Relaxed structures from a DFT study of the gas-phase reaction Al(CH3CH(CH3)O)(CH3)2 + Si(O)(OSiH3)2 → Al(OSi(OSiH3)2(OCH(CH3)2))(CH3)2; second reactant: a molecular model of a silanone, surface modeled: silica

They can include metastable forms and fragments. Learned potentials proposed many of the starting structures.

A free molecule (1 Al, 5 C, 19 H, 4 O and 3 Si atoms, singlet), relaxed in ωB97X-D3(BJ):
32
pbc="F F F"
Al -0.132 2.35 -0.168
C -1.106 4.029 -0.283
H -1.302 4.293 -1.337
H -0.543 4.868 0.158
H -2.085 3.971 0.22
C 1.798 2.164 -0.4
H 2.346 3.034 -0.001
H 2.202 1.263 0.091
H 2.059 2.084 -1.47
C 0.814 -2.485 -2.293
H 1.715 -2.403 -2.921
H -0.063 -2.217 -2.901
H 0.704 -3.533 -1.97
C 0.919 -1.574 -1.08
H 1.004 -0.527 -1.426
C 2.114 -1.905 -0.195
H 3.055 -1.789 -0.756
H 2.044 -2.944 0.163
H 2.15 -1.242 0.683
O -0.292 -1.707 -0.326
Si -0.988 -0.508 0.523
O -1.043 0.889 -0.263
O -0.142 -0.239 1.916
Si 0.274 1.095 2.735
H -0.496 1.241 3.991
H -0.056 2.323 1.915
H 1.73 1.136 2.992
O -2.457 -1.056 0.93
Si -3.343 -2.36 0.466
H -3.46 -2.417 -1.013
H -4.695 -2.214 1.061
H -2.724 -3.617 0.959

The reactants' complex (1 Al, 5 C, 19 H, 4 O and 3 Si atoms, singlet), relaxed in ωB97X-D3(BJ):
32
pbc="F F F"
Al 0.546 1.388 0.113
C 1.519 1.927 -1.486
H 1.842 1.062 -2.089
H 0.901 2.57 -2.136
H 2.422 2.512 -1.238
C -0.239 2.589 1.42
H -0.745 2.028 2.224
H 0.521 3.233 1.895
H -0.985 3.261 0.963
C -2.468 0.967 -1.254
H -2.834 1.291 -0.268
H -1.844 1.77 -1.683
H -3.332 0.822 -1.919
C -1.672 -0.321 -1.144
H -2.294 -1.105 -0.682
C -1.102 -0.815 -2.463
H -0.467 -1.698 -2.295
H -1.921 -1.083 -3.148
H -0.494 -0.027 -2.935
O -0.582 -0.08 -0.214
O 0.945 -2.448 -0.196
Si 0.33 -1.298 0.594
O 1.477 -0.039 0.949
Si 3.111 -0.44 0.74
H 3.408 -0.727 -0.675
H 3.419 -1.572 1.635
H 3.831 0.783 1.174
O -0.508 -1.549 1.964
Si -0.655 -2.949 2.833
H -1.399 -3.967 2.053
H 0.682 -3.472 3.206
H -1.417 -2.613 4.061
